Relaxed crystal structures

Li2Ga2GeS6 (Fdd2), relaxed in HSE06:
{"group": "Fdd2", "cell": {"a": 12.245, "b": 22.909, "c": 6.892}, "sites": [["Li", "16b", 0.0819, 0.2036, 0], ["Ga", "16b", 0.1102, 0.1164, 0.5583], ["Ge", "8a", 0, 0, 0.2686], ["S", "16b", 0.0582, 0.4275, 0.5838], ["S", "16b", 0.0682, 0.3694, 0.1075], ["S", "16b", 0.1024, 0.2738, 0.6947]]}

Cd4GeS6 (Cc), relaxed in HSE06:
{"group": "Cc", "cell": {"a": 12.516, "b": 7.201, "c": 12.558, "beta": 110.17}, "sites": [["Cd", "4a", 0.0075, 0.6116, 0.1875], ["Cd", "4a", 0.8222, 0.7022, 0.8408], ["Cd", "4a", 0.0323, 0.1056, 0.9973], ["Cd", "4a", 0.1864, 0.5779, 0.9956], ["Ge", "4a", 0.2568, 0.7271, 0.7504], ["S", "4a", 0.0109, 0.7547, 0.0027], ["S", "4a", 0.1377, 0.7245, 0.3813], ["S", "4a", 0.33, 0.7654, 0.9355], ["S", "4a", 0.0703, 0.7354, 0.6921], ["S", "4a", 0.3272, 0.4781, 0.6992], ["S", "4a", 0.3057, -0.0223, 0.6759]]}

Zn4GeS6 (Cc), relaxed in HSE06:
{"group": "Cc", "cell": {"a": 11.805, "b": 6.873, "c": 11.812, "beta": 109.09}, "sites": [["Zn", "4a", 0.0075, 0.6006, 0.1875], ["Zn", "4a", 0.8189, 0.7203, 0.8396], ["Zn", "4a", 0.021, 0.1053, 0.9948], ["Zn", "4a", 0.1748, 0.5728, 0.9938], ["Ge", "4a", 0.2531, 0.7314, 0.7504], ["S", "4a", 0.0043, 0.7572, 0.0026], ["S", "4a", 0.1304, 0.7211, 0.3793], ["S", "4a", 0.3234, 0.7503, 0.9442], ["S", "4a", 0.0587, 0.7387, 0.6835], ["S", "4a", 0.317, 0.4675, 0.691], ["S", "4a", 0.314, 0.9937, 0.6838]]}

MgCd3GeS6 (Cc), relaxed in HSE06:
{"group": "Cc", "cell": {"a": 12.537, "b": 6.994, "c": 12.551, "beta": 110.36}, "sites": [["Cd", "4a", 0.0075, 0.6158, 0.1875], ["Mg", "4a", 0.8168, 0.6758, 0.8447], ["Cd", "4a", 0.0259, 0.1125, 0.9908], ["Cd", "4a", 0.1839, 0.5904, 0.9964], ["Ge", "4a", 0.2511, 0.7249, 0.7467], ["S", "4a", 0.0011, 0.7539, -0.0028], ["S", "4a", 0.1397, 0.7244, 0.3822], ["S", "4a", 0.3239, 0.7864, 0.931], ["S", "4a", 0.0652, 0.7431, 0.6902], ["S", "4a", 0.3165, 0.4564, 0.7052], ["S", "4a", 0.3052, 0.9773, 0.6738]]}

Zn4GeS6 (I-42d), relaxed in HSE06:
{"group": "I-42d", "cell": {"a": 5.454, "c": 30.854}, "sites": [["Ge", "4a", 0, 0, 0], ["Zn", "8c", 0, 0, 0.1679], ["Zn", "8c", 0, 0, 0.3304], ["S", "16e", 0.2446, 0.2478, 0.0376], ["S", "8d", 0.7433, 0.25, 0.125]]}

Be4GeS6 (I-42d), relaxed in HSE06:
{"group": "I-42d", "cell": {"a": 4.928, "c": 29.35}, "sites": [["Ge", "4a", 0, 0, 0], ["Be", "8c", 0, 0, 0.1655], ["Be", "8c", 0, 0, 0.3338], ["S", "16e", 0.2601, 0.2617, 0.0435], ["S", "8d", 0.7451, 0.25, 0.125]]}

SrCd3GeS6 (Cc), relaxed in r2SCAN:
{"group": "Cc", "cell": {"a": 13.082, "b": 7.296, "c": 12.476, "beta": 108.28}, "sites": [["Cd", "4a", 0.0075, 0.6153, 0.1875], ["Sr", "4a", 0.813, 0.6535, 0.8606], ["Cd", "4a", 0.0227, 0.1199, 1.0013], ["Cd", "4a", 0.178, 0.6019, 0.9894], ["Ge", "4a", 0.2566, 0.7024, 0.73], ["S", "4a", 0.0201, 0.7762, 0.0119], ["S", "4a", 0.1157, 0.7004, 0.3852], ["S", "4a", 0.3236, 0.7498, 0.9174], ["S", "4a", 0.0791, 0.7251, 0.6957], ["S", "4a", 0.3159, 0.4429, 0.6873], ["S", "4a", 0.305, 0.942, 0.6476]]}

SrHgCd2GeS6 (Cc), relaxed in HSE06:
{"group": "Cc", "cell": {"a": 13.18, "b": 7.316, "c": 12.497, "beta": 108.35}, "sites": [["Hg", "4a", 0.0075, 0.6408, 0.1875], ["Sr", "4a", 0.8109, 0.6496, 0.8567], ["Cd", "4a", 0.0191, 0.1239, 0.0007], ["Cd", "4a", 0.1756, 0.6047, 0.9868], ["Ge", "4a", 0.2532, 0.6991, 0.7265], ["S", "4a", 0.0168, 0.7783, 0.0062], ["S", "4a", 0.1162, 0.7015, 0.3856], ["S", "4a", 0.3207, 0.7472, 0.9135], ["S", "4a", 0.0783, 0.7214, 0.6929], ["S", "4a", 0.3109, 0.4386, 0.6843], ["S", "4a", 0.3059, 0.9354, 0.6464]]}

BaHgCd2GeS6 (Cc), relaxed in HSE06:
{"group": "Cc", "cell": {"a": 13.326, "b": 7.461, "c": 12.548, "beta": 107.82}, "sites": [["Hg", "4a", 0.0075, 0.6468, 0.1875], ["Ba", "4a", 0.8117, 0.6501, 0.8644], ["Cd", "4a", 0.0181, 0.1282, 0.0042], ["Cd", "4a", 0.1744, 0.6071, 0.9849], ["Ge", "4a", 0.2544, 0.6928, 0.722], ["S", "4a", 0.0256, 0.7896, 0.0133], ["S", "4a", 0.1074, 0.6908, 0.387], ["S", "4a", 0.3198, 0.7306, 0.9088], ["S", "4a", 0.0816, 0.7124, 0.6922], ["S", "4a", 0.3117, 0.4396, 0.6772], ["S", "4a", 0.3071, 0.9261, 0.6427]]}

SrHgCd2GeS6 (Cc), relaxed in HSE06:
{"group": "Cc", "cell": {"a": 13.11, "b": 7.291, "c": 12.643, "beta": 108.42}, "sites": [["Cd", "4a", 0.0075, 0.616, 0.1875], ["Sr", "4a", 0.8133, 0.6522, 0.8596], ["Cd", "4a", 0.0212, 0.1215, -0.0003], ["Hg", "4a", 0.1744, 0.5959, 0.9887], ["Ge", "4a", 0.2553, 0.6999, 0.7299], ["S", "4a", 0.0188, 0.7762, 0.0127], ["S", "4a", 0.1151, 0.7048, 0.3833], ["S", "4a", 0.3206, 0.7466, 0.915], ["S", "4a", 0.0779, 0.7232, 0.6914], ["S", "4a", 0.3129, 0.4392, 0.6873], ["S", "4a", 0.3061, 0.9396, 0.6515]]}
